Relaxed surfaces of ScCuIn2 (I4/mmm)

Miller indices refer to the conventional cell with roughly a = 4.5 Å, c = 15.9 Å. A slab's termination, or an adsorbate's site, needn't be the most stable one. Unless it was free, the lattice is the bulk crystal's, which may come from another functional.

A (001) slab with In6 beyond the crystal's formula (2 Cu, 10 In and 2 Sc atoms), relaxed in r2SCAN:
14
Lattice="4.4448 0 0 0 4.4448 0 0 0 27.5814" pbc="T T F"
In 0 0 7.081
In 2.222 2.222 7.404
In 2.222 0 9.801
In 0 2.222 9.801
Sc 2.222 2.222 12.058
In 0 0 12.249
Cu 2.222 0 13.791
Cu 0 2.222 13.791
In 2.222 2.222 15.332
Sc 0 0 15.524
In 2.222 0 17.78
In 0 2.222 17.78
In 0 0 20.177
In 2.222 2.222 20.5

A (001) slab with In4 beyond the crystal's formula (2 Cu, 8 In and 2 Sc atoms), relaxed in r2SCAN:
12
Lattice="4.4448 0 0 0 4.4448 0 0 0 27.0671" pbc="T T F"
In 0 0 7.49
In 2.222 0 9.634
In 0 2.222 9.634
Sc 0 0 11.843
In 2.222 2.222 11.979
Cu 2.222 0 13.534
Cu 0 2.222 13.534
In 0 0 15.088
Sc 2.222 2.222 15.224
In 2.222 0 17.433
In 0 2.222 17.433
In 2.222 2.222 19.577

A (001) slab with In2 beyond the crystal's formula (4 Cu, 10 In and 4 Sc atoms), relaxed in r2SCAN:
18
Lattice="4.4448 0 0 0 4.4448 0 0 0 30.6123" pbc="T T F"
In 2.222 0 7.383
In 0 2.222 7.383
Sc 0 0 9.686
In 2.222 2.222 9.815
Cu 2.222 0 11.378
Cu 0 2.222 11.378
In 0 0 12.908
Sc 2.222 2.222 13.148
In 2.222 0 15.306
In 0 2.222 15.306
Sc 2.222 2.222 17.464
In 0 0 17.705
Cu 2.222 0 19.234
Cu 0 2.222 19.234
In 2.222 2.222 20.797
Sc 0 0 20.927
In 2.222 0 23.229
In 0 2.222 23.229

A (001) slab with In8Sc2 beyond the crystal's formula (2 Cu, 12 In and 4 Sc atoms), relaxed in r2SCAN:
18
Lattice="4.4448 0 0 0 4.4448 0 0 0 30.6123" pbc="T T F"
In 2.222 0 6.733
In 0 2.222 6.733
In 0 0 9.022
Sc 2.222 2.222 9.238
In 2.222 0 11.389
In 0 2.222 11.389
Sc 2.222 2.222 13.571
In 0 0 13.774
Cu 2.222 0 15.306
Cu 0 2.222 15.306
In 2.222 2.222 16.838
Sc 0 0 17.041
In 2.222 0 19.223
In 0 2.222 19.223
Sc 0 0 21.374
In 2.222 2.222 21.59
In 2.222 0 23.879
In 0 2.222 23.879

A (001) slab (8 Cu, 16 In and 8 Sc atoms), relaxed in r2SCAN:
32
Lattice="4.4448 0 0 0 8.8897 0 0 0 30.6123" pbc="T T F"
In 2.222 4.498 7.623
In 0 6.696 7.56
Sc 0 0.006 9.633
In 2.222 2.213 9.772
Sc 0 4.377 9.769
In 2.222 6.67 9.858
Cu 2.222 0.02 11.311
Cu 0 2.187 11.351
Cu 2.222 4.426 11.404
Cu 0 6.661 11.382
In 0 4.43 12.918
In 0 8.886 12.885
Sc 2.222 2.208 13.158
Sc 2.222 6.684 13.157
In 2.222 0 15.315
In 0 2.222 15.306
In 2.222 4.444 15.297
In 0 6.667 15.306
Sc 2.222 2.237 17.455
Sc 2.222 6.65 17.455
In 0 0.015 17.695
In 0 4.448 17.727
Cu 2.222 0.019 19.208
Cu 0 6.674 19.23
Cu 0 2.258 19.262
Cu 2.222 4.424 19.301
Sc 0 0.068 20.843
In 2.222 2.232 20.84
In 2.222 6.665 20.754
Sc 0 4.439 20.979
In 2.222 8.837 22.989
In 0 6.639 23.053

A (001) slab with Cu2In2 beyond the crystal's formula (10 Cu, 18 In and 8 Sc atoms), relaxed in r2SCAN:
36
Lattice="4.4448 0 0 0 8.8897 0 0 0 30.6123" pbc="T T F"
In 2.222 4.445 7.426
In 0 2.011 7.548
In 0 6.878 7.548
Cu 2.222 0 8.185
Sc 0 4.445 9.638
Sc 0 0 9.783
In 2.222 2.209 9.827
In 2.222 6.681 9.827
Cu 2.222 4.445 11.343
Cu 0 2.236 11.388
Cu 0 6.654 11.388
Cu 2.222 0 11.452
In 0 0 12.943
In 0 4.445 12.889
Sc 2.222 2.232 13.156
Sc 2.222 6.658 13.156
In 2.222 0 15.315
In 0 2.222 15.306
In 2.222 4.445 15.298
In 0 6.667 15.306
Sc 2.222 2.213 17.456
Sc 2.222 6.677 17.456
In 0 0 17.723
In 0 4.445 17.669
Cu 0 2.209 19.224
Cu 2.222 4.445 19.16
Cu 0 6.681 19.224
Cu 2.222 0 19.269
In 2.222 2.236 20.785
Sc 0 4.445 20.829
In 2.222 6.653 20.785
Sc 0 0 20.975
Cu 2.222 4.445 22.428
In 0 2.434 23.064
In 0 6.456 23.064
In 2.222 0 23.186
